Relaxed structures from a DFT study of Mo(NMe2)4 adsorbed on bare W(110)

They can include metastable forms and reference structures, such as a clean host or a free molecule. Learned potentials proposed many of the starting structures, and made any amorphous part.

A slab (C8H24MoN4W64), relaxed in r2SCAN+rVV10 with the first 32 atoms held:
101
Lattice="10.9511 0 0 -3.6504 10.3248 0 0 0 31" pbc="T T F"
W 0.913 1.291 5
W 3.65 1.291 5
W 6.388 1.291 5
W 9.126 1.291 5
W 0 3.872 5
W 2.738 3.872 5
W 5.476 3.872 5
W 8.213 3.872 5
W -0.913 6.453 5
W 1.825 6.453 5
W 4.563 6.453 5
W 7.301 6.453 5
W -1.825 9.034 5
W 0.913 9.034 5
W 3.65 9.034 5
W 6.388 9.034 5
W 0 0 7.235
W 2.738 0 7.235
W 5.476 0 7.235
W 8.213 0 7.235
W -0.913 2.581 7.235
W 1.825 2.581 7.235
W 4.563 2.581 7.235
W 7.301 2.581 7.235
W -1.825 5.162 7.235
W 0.913 5.162 7.235
W 3.65 5.162 7.235
W 6.388 5.162 7.235
W -2.738 7.744 7.235
W 0 7.744 7.235
W 2.738 7.744 7.235
W 5.476 7.744 7.235
W 3.637 1.271 9.449
W 0.904 1.294 9.474
W 6.376 1.298 9.477
W 9.102 1.307 9.486
W -0.009 3.871 9.472
W 2.749 3.862 9.478
W 5.474 3.869 9.493
W 8.191 3.89 9.484
W 1.849 6.436 9.486
W 4.588 6.438 9.484
W -0.9 6.454 9.467
W 7.304 6.457 9.459
W -1.827 9.031 9.478
W 0.918 9.027 9.474
W 3.653 9.025 9.472
W 6.385 9.047 9.467
W -0.001 0.016 11.641
W 2.744 0.009 11.623
W 1.816 2.572 11.613
W 10.018 2.576 11.623
W -1.784 5.167 11.623
W 0.9 5.157 11.617
W 0.015 7.748 11.641
W 2.741 7.721 11.623
W -2.712 7.781 11.576
W 5.467 7.783 11.622
W 1.82 10.313 11.612
W 4.564 10.31 11.616
W 4.552 2.565 11.677
W 6.428 5.219 11.739
W 7.263 2.562 11.84
W 3.647 5.119 11.843
Mo 5.388 3.74 13.861
H 8.607 4.704 13.87
N 6.657 5.527 13.878
H 5.235 7.095 13.891
H 5.777 0.681 13.975
N 7.224 2.256 13.978
H 2.373 3.091 13.987
N 3.375 4.98 13.982
H 7.475 0.161 14.217
H 1.319 4.518 14.237
H 3.361 0.9 14.396
C 6.732 0.944 14.442
H 9.144 3.148 14.354
C 8.011 5.432 14.432
H 8.514 6.403 14.369
C 6.119 6.767 14.448
H 3.585 7.088 14.351
H 6.869 7.565 14.392
C 2.306 4.079 14.454
H 8.99 1.48 14.828
C 8.451 2.433 14.787
C 3.139 6.199 14.788
H 2.061 6.393 14.829
N 4.502 2.484 15.11
C 3.681 1.331 15.347
H 6.578 0.94 15.531
H 2.363 3.935 15.543
H 8.015 5.112 15.485
H 5.821 6.652 15.501
H 8.212 2.734 15.817
H 3.504 6.076 15.817
H 4.225 0.559 15.913
H 2.784 1.589 15.931
H 5.584 3.996 16.132
C 4.952 3.105 16.337
H 5.571 2.429 16.946
H 4.115 3.465 16.955

A slab (C8H24MoN4W64), relaxed in r2SCAN+rVV10 with the first 32 atoms held:
101
Lattice="10.9511 0 0 -3.6504 10.3248 0 0 0 31" pbc="T T F"
W 0.913 1.291 5
W 3.65 1.291 5
W 6.388 1.291 5
W 9.126 1.291 5
W 0 3.872 5
W 2.738 3.872 5
W 5.476 3.872 5
W 8.213 3.872 5
W -0.913 6.453 5
W 1.825 6.453 5
W 4.563 6.453 5
W 7.301 6.453 5
W -1.825 9.034 5
W 0.913 9.034 5
W 3.65 9.034 5
W 6.388 9.034 5
W 0 0 7.235
W 2.738 0 7.235
W 5.476 0 7.235
W 8.213 0 7.235
W -0.913 2.581 7.235
W 1.825 2.581 7.235
W 4.563 2.581 7.235
W 7.301 2.581 7.235
W -1.825 5.162 7.235
W 0.913 5.162 7.235
W 3.65 5.162 7.235
W 6.388 5.162 7.235
W -2.738 7.744 7.235
W 0 7.744 7.235
W 2.738 7.744 7.235
W 5.476 7.744 7.235
W 0.926 9.054 9.449
W 0.91 1.299 9.472
W 3.645 1.298 9.474
W 6.39 1.294 9.478
W 9.129 1.278 9.467
W -0.025 3.886 9.485
W 2.714 3.889 9.486
W 5.463 3.87 9.467
W 8.21 3.867 9.46
W 7.323 6.435 9.484
W -0.911 6.456 9.493
W 1.814 6.463 9.477
W 4.572 6.453 9.472
W -1.813 9.027 9.477
W 3.659 9.031 9.474
W 6.412 9.018 9.486
W 0 0.014 11.616
W 2.744 0.011 11.612
W 7.274 2.544 11.576
W 10.048 2.542 11.623
W 1.823 2.603 11.623
W 4.548 2.577 11.641
W 3.664 5.167 11.616
W 6.348 5.157 11.623
W 5.497 7.748 11.623
W 2.747 7.753 11.612
W 1.819 10.316 11.623
W 4.564 10.309 11.641
W 9.085 5.107 11.739
W 0.011 7.76 11.677
W 0.917 5.206 11.842
W -2.698 7.762 11.843
H -0.664 3.218 13.871
N 8.868 4.791 13.878
H 6.921 5.619 13.892
Mo -0.819 6.58 13.861
N 1.189 5.345 13.98
H 2.196 7.232 13.98
N -2.659 8.066 13.98
H -1.211 9.639 13.981
H 3.248 5.803 14.225
H -2.908 10.16 14.226
H 8.651 2.75 14.374
H 0.978 3.239 14.357
C 9.404 3.544 14.433
H 7.013 3.921 14.389
C 7.52 4.89 14.447
C 2.262 6.244 14.447
H 6.371 7.173 14.351
C -2.166 9.376 14.448
H 1.194 9.432 14.388
H 2.505 3.932 14.827
C 1.427 4.127 14.789
C 7.062 7.889 14.786
H 6.524 8.842 14.825
N 0.068 7.838 15.105
C 0.886 8.995 15.339
H -1.243 3.648 15.486
H 7.531 5.207 15.501
H 2.212 6.39 15.536
H -2.013 9.376 15.538
H 1.066 4.255 15.819
H 7.299 7.588 15.816
H 1.79 8.738 15.914
H 0.344 9.76 15.916
H -1.004 6.323 16.135
C -0.372 7.216 16.335
H 0.469 6.858 16.948
H -0.989 7.89 16.948

A slab (C8H24MoN4W64), relaxed in r2SCAN+rVV10 with the first 32 atoms held:
101
Lattice="10.9511 0 0 -3.6504 10.3248 0 0 0 31" pbc="T T F"
W 0.913 1.291 5
W 3.65 1.291 5
W 6.388 1.291 5
W 9.126 1.291 5
W 0 3.872 5
W 2.738 3.872 5
W 5.476 3.872 5
W 8.213 3.872 5
W -0.913 6.453 5
W 1.825 6.453 5
W 4.563 6.453 5
W 7.301 6.453 5
W -1.825 9.034 5
W 0.913 9.034 5
W 3.65 9.034 5
W 6.388 9.034 5
W 0 0 7.235
W 2.738 0 7.235
W 5.476 0 7.235
W 8.213 0 7.235
W -0.913 2.581 7.235
W 1.825 2.581 7.235
W 4.563 2.581 7.235
W 7.301 2.581 7.235
W -1.825 5.162 7.235
W 0.913 5.162 7.235
W 3.65 5.162 7.235
W 6.388 5.162 7.235
W -2.738 7.744 7.235
W 0 7.744 7.235
W 2.738 7.744 7.235
W 5.476 7.744 7.235
W 0.886 1.307 9.498
W 3.637 1.3 9.467
W 6.376 1.3 9.467
W 9.119 1.28 9.473
W -0.005 3.876 9.47
W 2.717 3.89 9.498
W 5.469 3.876 9.472
W 8.24 3.852 9.499
W -0.885 6.431 9.497
W 4.576 6.45 9.467
W 7.319 6.441 9.462
W 1.836 6.46 9.479
W -1.825 9.036 9.471
W 0.902 9.041 9.47
W 3.649 9.038 9.474
W 6.396 9.024 9.464
W 2.743 0.018 11.628
W 5.457 0.015 11.634
W 4.539 2.573 11.618
W 7.251 2.57 11.626
W 6.392 5.163 11.602
W -2.725 7.743 11.601
W 5.502 7.738 11.617
W 0.002 7.787 11.627
W 2.751 7.785 11.574
W 4.537 10.3 11.574
W 7.313 10.279 11.635
W 1.797 2.605 11.675
W -1.781 5.129 11.728
W 3.707 5.17 11.676
W 10.014 2.535 11.85
W 0.933 5.189 11.827
H 8.094 5.123 13.539
H 3.47 6.071 13.579
H 0.171 0.395 13.938
N 9.725 2.001 13.972
Mo 0.123 3.703 13.977
H 3.216 4.292 14.031
N 1.453 5.459 13.957
H 2.043 0.847 14.054
H -1.993 6.609 14.123
H 7.92 3.097 14.216
C 2.879 5.317 14.201
H 7.745 1.329 14.3
H 1.661 7.54 14.318
H 5.785 10.25 14.284
C 10.194 0.702 14.446
C 8.638 5.598 14.433
H -0.004 6.941 14.36
C 8.393 2.177 14.567
C 1.026 6.693 14.62
N -1.275 4.767 14.908
C 2.269 1.425 14.954
H 3.355 1.594 14.958
N 1.552 2.684 14.973
H 7.807 5.718 15.143
H 3.178 5.617 15.214
H 10.433 0.728 15.52
H 8.45 2.215 15.665
H 1.099 6.597 15.715
H 2.02 0.812 15.836
C 1.921 3.368 16.208
H 3.012 3.439 16.317
H 1.511 4.378 16.257
C -1.236 4.619 16.352
H -0.624 3.761 16.643
H 8.705 4.44 16.743
H -0.832 5.51 16.852
H 1.543 2.81 17.078

A slab (C8H24MoN4W64), relaxed in r2SCAN+rVV10 with the first 32 atoms held:
101
Lattice="10.9511 0 0 -3.6504 10.3248 0 0 0 31" pbc="T T F"
W 0.913 1.291 5
W 3.65 1.291 5
W 6.388 1.291 5
W 9.126 1.291 5
W 0 3.872 5
W 2.738 3.872 5
W 5.476 3.872 5
W 8.213 3.872 5
W -0.913 6.453 5
W 1.825 6.453 5
W 4.563 6.453 5
W 7.301 6.453 5
W -1.825 9.034 5
W 0.913 9.034 5
W 3.65 9.034 5
W 6.388 9.034 5
W 0 0 7.235
W 2.738 0 7.235
W 5.476 0 7.235
W 8.213 0 7.235
W -0.913 2.581 7.235
W 1.825 2.581 7.235
W 4.563 2.581 7.235
W 7.301 2.581 7.235
W -1.825 5.162 7.235
W 0.913 5.162 7.235
W 3.65 5.162 7.235
W 6.388 5.162 7.235
W -2.738 7.744 7.235
W 0 7.744 7.235
W 2.738 7.744 7.235
W 5.476 7.744 7.235
W 0.921 1.28 9.494
W 3.654 1.286 9.503
W 6.368 1.307 9.479
W 9.127 1.284 9.482
W 0.014 3.863 9.477
W 2.757 3.865 9.476
W 5.473 3.881 9.462
W 8.219 3.878 9.464
W 1.828 6.45 9.468
W -0.91 6.45 9.475
W 4.558 6.466 9.474
W 7.292 6.452 9.474
W -1.847 9.018 9.455
W 0.909 9.038 9.476
W 3.628 9.05 9.489
W 6.379 9.035 9.476
W 8.2 0.017 11.648
W 7.287 2.619 11.605
W 9.994 2.618 11.639
W 0.895 5.132 11.616
W 9.126 5.148 11.644
W 3.634 5.192 11.621
W 6.391 5.205 11.6
W -0.003 7.704 11.619
W 2.731 7.733 11.624
W 8.189 7.731 11.634
W 5.485 7.77 11.642
W 10.946 0.004 11.692
W -0.887 10.295 11.682
W 5.475 0.001 11.836
W 1.805 2.588 11.783
W 4.603 2.626 11.754
H 9.651 0.943 12.73
H -1.319 8.532 12.716
C 1.55 0.734 13.361
N 1.733 2.072 13.819
Mo 3.619 0.99 13.928
N 4.462 2.95 13.94
H 0.856 0.145 13.991
N 1.863 10.04 14.012
H 6.481 2.329 14.127
H 2.722 4.158 14.088
H 2.233 7.947 14.168
H 0.504 8.391 14.162
H 7.326 0.824 14.281
H 4.26 5.014 14.318
H 6.194 4.035 14.454
C 3.714 4.076 14.519
C 1.492 8.701 14.505
H -0.17 2.423 14.624
C 5.784 3.025 14.583
H 3.787 9.436 14.623
C 3.134 10.313 14.716
C 0.884 2.494 14.925
H 1.085 3.533 15.18
H -2.025 9.099 15.186
H 3.633 3.97 15.61
H 1.494 8.676 15.602
N 3.13 0.16 15.701
H 5.718 2.82 15.662
H 6.619 0.178 15.785
H 1.062 1.861 15.8
C -1.483 9.468 16.057
H -0.979 8.602 16.515
H 4.741 1.201 16.562
C 3.969 0.478 16.834
H -2.216 9.834 16.794
H 0.817 9.915 17.258
H 3.375 0.929 17.644

A slab (C8H24MoN4W64), relaxed in r2SCAN+rVV10 with the first 32 atoms held:
101
Lattice="10.9511 0 0 -3.6504 10.3248 0 0 0 31" pbc="T T F"
W 0.913 1.291 5
W 3.65 1.291 5
W 6.388 1.291 5
W 9.126 1.291 5
W 0 3.872 5
W 2.738 3.872 5
W 5.476 3.872 5
W 8.213 3.872 5
W -0.913 6.453 5
W 1.825 6.453 5
W 4.563 6.453 5
W 7.301 6.453 5
W -1.825 9.034 5
W 0.913 9.034 5
W 3.65 9.034 5
W 6.388 9.034 5
W 0 0 7.235
W 2.738 0 7.235
W 5.476 0 7.235
W 8.213 0 7.235
W -0.913 2.581 7.235
W 1.825 2.581 7.235
W 4.563 2.581 7.235
W 7.301 2.581 7.235
W -1.825 5.162 7.235
W 0.913 5.162 7.235
W 3.65 5.162 7.235
W 6.388 5.162 7.235
W -2.738 7.744 7.235
W 0 7.744 7.235
W 2.738 7.744 7.235
W 5.476 7.744 7.235
W 0.903 1.291 9.467
W 3.65 1.301 9.462
W 6.387 1.297 9.466
W 9.12 1.284 9.478
W -0.037 3.857 9.477
W 2.707 3.886 9.475
W 5.46 3.891 9.48
W 8.196 3.862 9.477
W -0.905 6.435 9.485
W 1.816 6.459 9.473
W 4.55 6.471 9.489
W 7.306 6.451 9.495
W -1.808 9.025 9.475
W 0.926 9.031 9.476
W 6.397 9.04 9.466
W 3.671 9.059 9.461
W 2.706 0.033 11.598
W 8.218 0.014 11.614
W 5.462 0.051 11.618
W 1.816 2.553 11.644
W 4.58 2.584 11.61
W 7.298 2.595 11.627
W -2.727 7.773 11.642
W 7.296 10.303 11.621
W 10.031 2.565 11.66
W 6.382 5.139 11.673
W 2.731 7.825 11.672
W 5.441 7.751 11.671
W 0.854 5.17 11.75
W 3.614 5.212 11.785
W 9.068 5.158 11.776
W 0.031 7.809 11.8
H 3.272 3.389 12.675
H 7.787 6.168 12.75
C 0.594 3.359 13.425
C 5.035 6.105 13.42
H 2.954 7.934 13.529
H 5.136 7.195 13.718
H -0.281 2.732 13.76
N 0.367 4.737 13.783
Mo 1.805 6.513 13.764
H 1.467 2.899 13.931
C -1.081 4.93 13.881
N 3.772 5.543 13.873
H 5.875 5.557 13.901
N 0.221 8.184 13.915
H 1.831 9.603 13.893
H -1.74 7.452 14.318
H 9.41 4.097 14.427
H -1.273 5.831 14.447
C 0.894 9.39 14.429
H 0.227 10.26 14.358
H 4.716 3.791 14.604
C -0.971 8.066 14.781
C 3.943 4.512 14.901
H -1.415 9.057 14.923
H 3.003 3.981 15.042
H 1.169 9.256 15.484
H 4.222 4.978 15.85
N 1.78 6.447 15.807
H -0.699 7.658 15.762
H 3.291 7.905 15.885
H 0.329 4.974 16.154
C 2.71 7.263 16.551
C 1.058 5.572 16.697
H 3.415 6.647 17.135
H 1.743 4.887 17.229
H 2.193 7.91 17.28
H 0.529 6.142 17.477

A slab (C8H24MoN4W64), relaxed in rev-vdW-DF2 with the first 32 atoms held:
101
Lattice="10.9873 0 0 -3.6624 10.3589 0 0 0 31.1023" pbc="T T F"
W 0.916 1.295 5.016
W 3.662 1.295 5.016
W 6.409 1.295 5.016
W 9.156 1.295 5.016
W 0 3.885 5.016
W 2.747 3.885 5.016
W 5.494 3.885 5.016
W 8.24 3.885 5.016
W -0.916 6.474 5.016
W 1.831 6.474 5.016
W 4.578 6.474 5.016
W 7.325 6.474 5.016
W -1.831 9.064 5.016
W 0.916 9.064 5.016
W 3.662 9.064 5.016
W 6.409 9.064 5.016
W 0 0 7.259
W 2.747 0 7.259
W 5.494 0 7.259
W 8.24 0 7.259
W -0.916 2.59 7.259
W 1.831 2.59 7.259
W 4.578 2.59 7.259
W 7.325 2.59 7.259
W -1.831 5.179 7.259
W 0.916 5.179 7.259
W 3.662 5.179 7.259
W 6.409 5.179 7.259
W -2.747 7.77 7.259
W 0 7.77 7.259
W 2.747 7.77 7.259
W 5.494 7.77 7.259
W 0.908 1.299 9.502
W 3.649 1.276 9.477
W 6.397 1.304 9.507
W 9.131 1.313 9.514
W -0.008 3.884 9.498
W 2.76 3.876 9.507
W 5.492 3.883 9.523
W 8.216 3.903 9.514
W -0.903 6.476 9.495
W 1.857 6.456 9.514
W 4.604 6.457 9.514
W 7.329 6.479 9.488
W -1.833 9.062 9.506
W 0.922 9.057 9.502
W 3.665 9.056 9.498
W 6.407 9.076 9.495
W 1.821 2.577 11.645
W 0.904 5.173 11.645
W -2.72 7.808 11.615
W 1.823 10.345 11.645
W 4.576 10.345 11.645
W -0.002 0.016 11.675
W 2.752 0.007 11.658
W 4.569 2.575 11.716
W 10.051 2.587 11.654
W -1.788 5.188 11.651
W 2.751 7.748 11.655
W 0.016 7.772 11.675
W 5.487 7.812 11.651
W 6.452 5.241 11.778
W 7.284 2.572 11.878
W 3.66 5.133 11.88
Mo 5.405 3.751 13.908
H 8.636 4.727 13.924
N 6.672 5.547 13.926
H 5.238 7.117 13.933
H 5.797 0.68 14.015
N 7.249 2.262 14.021
H 2.383 3.085 14.014
N 3.381 4.986 14.023
H 7.505 0.159 14.266
H 1.315 4.515 14.27
H 3.395 0.901 14.42
H 9.179 3.164 14.374
H 8.532 6.433 14.436
H 3.581 7.106 14.38
H 6.879 7.595 14.444
C 6.756 0.948 14.491
C 2.312 4.077 14.492
C 8.028 5.452 14.492
C 6.126 6.788 14.498
C 8.488 2.444 14.821
C 3.136 6.212 14.826
H 9.033 1.485 14.859
H 2.049 6.402 14.866
N 4.521 2.493 15.173
C 3.701 1.329 15.387
H 6.601 0.947 15.589
H 2.365 3.928 15.59
H 8.022 5.128 15.552
H 5.826 6.669 15.559
H 8.257 2.751 15.861
H 3.504 6.096 15.864
H 4.245 0.549 15.959
H 2.788 1.577 15.966
H 5.592 4.008 16.22
C 4.957 3.108 16.414
H 5.575 2.421 17.029
H 4.105 3.459 17.032

A slab (C8H24MoN4W64), relaxed in vdW-DF2 with the first 32 atoms held:
101
Lattice="11.2424 0 0 -3.7475 10.5994 0 0 0 31.8246" pbc="T T F"
W 0.937 1.325 5.133
W 3.747 1.325 5.133
W 6.558 1.325 5.133
W 9.369 1.325 5.133
W 0 3.975 5.133
W 2.811 3.975 5.133
W 5.622 3.975 5.133
W 8.431 3.975 5.133
W -0.937 6.625 5.133
W 1.873 6.625 5.133
W 4.684 6.625 5.133
W 7.495 6.625 5.133
W -1.874 9.274 5.133
W 0.937 9.274 5.133
W 3.747 9.274 5.133
W 6.558 9.274 5.133
W 0 0 7.427
W 2.811 0 7.427
W 5.622 0 7.427
W 8.431 0 7.427
W -0.937 2.65 7.427
W 1.873 2.65 7.427
W 4.684 2.65 7.427
W 7.495 2.65 7.427
W -1.874 5.299 7.427
W 0.937 5.299 7.427
W 3.747 5.299 7.427
W 6.558 5.299 7.427
W -2.811 7.95 7.427
W 0 7.95 7.427
W 2.811 7.95 7.427
W 5.622 7.95 7.427
W 0.929 1.328 9.722
W 3.735 1.307 9.699
W 6.542 1.339 9.737
W 9.341 1.345 9.739
W -0.006 3.972 9.714
W 2.83 3.964 9.738
W 8.401 3.993 9.742
W -0.926 6.627 9.715
W 1.903 6.605 9.739
W 4.712 6.602 9.742
W 7.497 6.627 9.713
W -1.876 9.271 9.73
W 0.942 9.268 9.722
W 3.748 9.268 9.714
W 6.557 9.285 9.715
W 5.623 3.977 9.775
W -0.002 0.012 11.945
W 2.818 0.01 11.928
W 1.865 2.629 11.907
W 10.288 2.646 11.92
W -1.833 5.309 11.907
W 0.919 5.291 11.908
W 2.813 7.93 11.92
W -2.785 7.985 11.895
W 0.012 7.951 11.945
W 5.616 7.99 11.908
W 1.858 10.583 11.907
W 4.682 10.579 11.908
W 4.691 2.657 12.039
W 6.613 5.378 12.097
W 7.465 2.609 12.204
W 3.719 5.256 12.205
Mo 5.503 3.8 14.302
N 6.793 5.632 14.33
N 7.436 2.267 14.404
H 8.763 4.814 14.419
N 3.407 5.106 14.405
H 5.359 7.211 14.423
H 5.979 0.679 14.468
H 2.404 3.199 14.466
H 7.658 0.161 14.731
H 1.35 4.604 14.735
H 9.361 3.191 14.768
H 3.631 7.228 14.774
H 3.549 1.016 14.912
C 6.925 0.955 14.928
C 2.345 4.181 14.929
C 8.137 5.502 14.972
H 8.639 6.474 14.981
C 6.219 6.853 14.975
H 6.965 7.654 14.983
C 8.688 2.469 15.215
C 3.177 6.352 15.219
H 9.237 1.523 15.269
H 2.101 6.55 15.273
N 4.662 2.606 15.729
C 3.827 1.417 15.885
H 6.777 1.007 16.015
H 2.446 4.055 16.015
H 8.056 5.152 16.012
H 5.919 6.658 16.014
H 8.448 2.782 16.24
H 3.552 6.227 16.244
H 4.356 0.632 16.448
H 2.906 1.648 16.443
H 5.676 4.054 16.926
C 5.05 3.159 17.038
H 5.626 2.43 17.628
H 4.168 3.45 17.63

A slab (C8H24MoN4W64), relaxed in rev-vdW-DF2 with the first 32 atoms held:
101
Lattice="10.9873 0 0 -3.6624 10.3589 0 0 0 31.1023" pbc="T T F"
W 0.916 1.295 5.016
W 3.662 1.295 5.016
W 6.409 1.295 5.016
W 9.156 1.295 5.016
W 0 3.885 5.016
W 2.747 3.885 5.016
W 5.494 3.885 5.016
W 8.24 3.885 5.016
W -0.916 6.474 5.016
W 1.831 6.474 5.016
W 4.578 6.474 5.016
W 7.325 6.474 5.016
W -1.831 9.064 5.016
W 0.916 9.064 5.016
W 3.662 9.064 5.016
W 6.409 9.064 5.016
W 0 0 7.259
W 2.747 0 7.259
W 5.494 0 7.259
W 8.24 0 7.259
W -0.916 2.59 7.259
W 1.831 2.59 7.259
W 4.578 2.59 7.259
W 7.325 2.59 7.259
W -1.831 5.179 7.259
W 0.916 5.179 7.259
W 3.662 5.179 7.259
W 6.409 5.179 7.259
W -2.747 7.77 7.259
W 0 7.77 7.259
W 2.747 7.77 7.259
W 5.494 7.77 7.259
W 0.906 1.294 9.494
W 3.661 1.306 9.492
W 6.408 1.3 9.496
W 9.15 1.288 9.508
W -0.037 3.871 9.506
W 2.716 3.9 9.502
W 5.477 3.905 9.506
W 8.224 3.876 9.506
W -0.907 6.456 9.511
W 1.824 6.481 9.501
W 4.564 6.491 9.515
W 7.33 6.472 9.523
W -1.812 9.053 9.503
W 0.929 9.059 9.506
W 3.684 9.087 9.491
W 6.419 9.069 9.495
W 2.717 0.035 11.629
W 4.597 2.588 11.641
W 8.245 0.015 11.652
W 5.483 0.051 11.651
W 1.817 2.563 11.679
W 7.321 2.601 11.663
W 10.062 2.57 11.692
W 6.404 5.153 11.702
W -2.732 7.798 11.675
W 5.457 7.777 11.702
W 2.74 7.85 11.709
W 7.319 10.336 11.656
W 0.86 5.194 11.77
W 3.624 5.229 11.813
W 9.1 5.173 11.806
W 0.034 7.833 11.839
H 3.282 3.39 12.716
H 7.817 6.184 12.793
C 0.609 3.354 13.487
C 5.051 6.118 13.456
H 2.971 7.946 13.58
H -0.265 2.723 13.835
N 0.364 4.747 13.805
Mo 1.811 6.517 13.811
H 5.146 7.219 13.754
C -1.087 4.931 13.914
N 3.788 5.548 13.913
H 5.902 5.576 13.944
H 1.849 9.621 13.943
H 1.487 2.915 14.017
N 0.229 8.198 13.966
H -1.742 7.459 14.357
H 0.235 10.285 14.407
H 9.44 4.088 14.46
H -1.291 5.836 14.484
C 0.906 9.408 14.484
H 4.75 3.788 14.631
C -0.974 8.084 14.825
C 3.974 4.512 14.941
H -1.428 9.083 14.95
H 3.031 3.972 15.097
H 1.179 9.276 15.548
H -0.71 7.687 15.821
H 4.269 4.979 15.894
N 1.786 6.429 15.86
H 3.313 7.884 15.953
H 0.319 4.951 16.181
C 2.715 7.243 16.617
C 1.04 5.557 16.74
H 3.413 6.618 17.216
H 1.717 4.872 17.298
H 2.188 7.899 17.343
H 0.487 6.136 17.51

A slab (C8H24MoN4W64), relaxed in vdW-DF2 with the first 32 atoms held:
101
Lattice="11.2424 0 0 -3.7475 10.5994 0 0 0 31.8246" pbc="T T F"
W 0.937 1.325 5.133
W 3.747 1.325 5.133
W 6.558 1.325 5.133
W 9.369 1.325 5.133
W 0 3.975 5.133
W 2.811 3.975 5.133
W 5.622 3.975 5.133
W 8.431 3.975 5.133
W -0.937 6.625 5.133
W 1.873 6.625 5.133
W 4.684 6.625 5.133
W 7.495 6.625 5.133
W -1.874 9.274 5.133
W 0.937 9.274 5.133
W 3.747 9.274 5.133
W 6.558 9.274 5.133
W 0 0 7.427
W 2.811 0 7.427
W 5.622 0 7.427
W 8.431 0 7.427
W -0.937 2.65 7.427
W 1.873 2.65 7.427
W 4.684 2.65 7.427
W 7.495 2.65 7.427
W -1.874 5.299 7.427
W 0.937 5.299 7.427
W 3.747 5.299 7.427
W 6.558 5.299 7.427
W -2.811 7.95 7.427
W 0 7.95 7.427
W 2.811 7.95 7.427
W 5.622 7.95 7.427
W 0.93 1.309 9.726
W 3.73 1.341 9.73
W 6.551 1.333 9.718
W 9.363 1.319 9.726
W -0.005 3.938 9.73
W 2.786 3.985 9.732
W 5.601 3.997 9.727
W 8.427 3.971 9.72
W -0.915 6.604 9.73
W 1.872 6.635 9.732
W 4.673 6.647 9.742
W 7.499 6.627 9.734
W -1.847 9.252 9.727
W 0.953 9.261 9.736
W 3.767 9.297 9.713
W 6.566 9.276 9.716
W 5.646 0.028 11.909
W 8.447 0.006 11.924
W 7.452 2.642 11.929
W 10.263 2.624 11.948
W 4.698 2.668 11.943
W 9.346 5.26 11.946
W -2.777 7.98 11.936
W -0.951 10.594 11.941
W 7.485 10.592 11.924
W 0.942 5.295 12.033
W 6.582 5.272 11.954
W 2.807 8.031 12.025
W 5.595 7.981 11.957
W 1.857 2.604 12.065
W 3.735 5.31 12.091
W 0.029 7.972 12.164
H 3.257 1.657 13.034
H 8.09 6.278 13.019
C 5.241 6.27 13.789
C -0.74 4.335 13.901
H 2.953 8.129 13.929
N 0.687 4.579 14.105
H 5.278 7.351 14.084
H -1.01 3.316 14.245
C 1.392 3.284 14.21
N 4.009 5.614 14.25
Mo 1.907 6.589 14.167
H 6.114 5.791 14.263
N 0.182 8.102 14.384
H -1.379 5.005 14.477
H 1.541 9.763 14.546
H 2.357 3.416 14.676
H 0.816 2.57 14.807
H -1.425 6.76 14.845
H 4.979 3.858 15.02
C 0.661 9.362 15.044
H -0.136 10.117 15.027
C -0.986 7.676 15.217
H -1.76 8.454 15.194
C 4.341 4.678 15.372
H 3.437 4.271 15.81
H 0.921 9.158 16.09
H 4.874 5.228 16.153
N 1.926 6.425 16.26
H -0.674 7.526 16.256
H 3.503 7.83 16.416
H 0.402 4.99 16.541
C 1.127 5.555 17.123
C 2.876 7.209 17.058
H 1.764 4.839 17.671
H 3.532 6.557 17.66
H 2.355 7.872 17.767
H 0.584 6.135 17.888
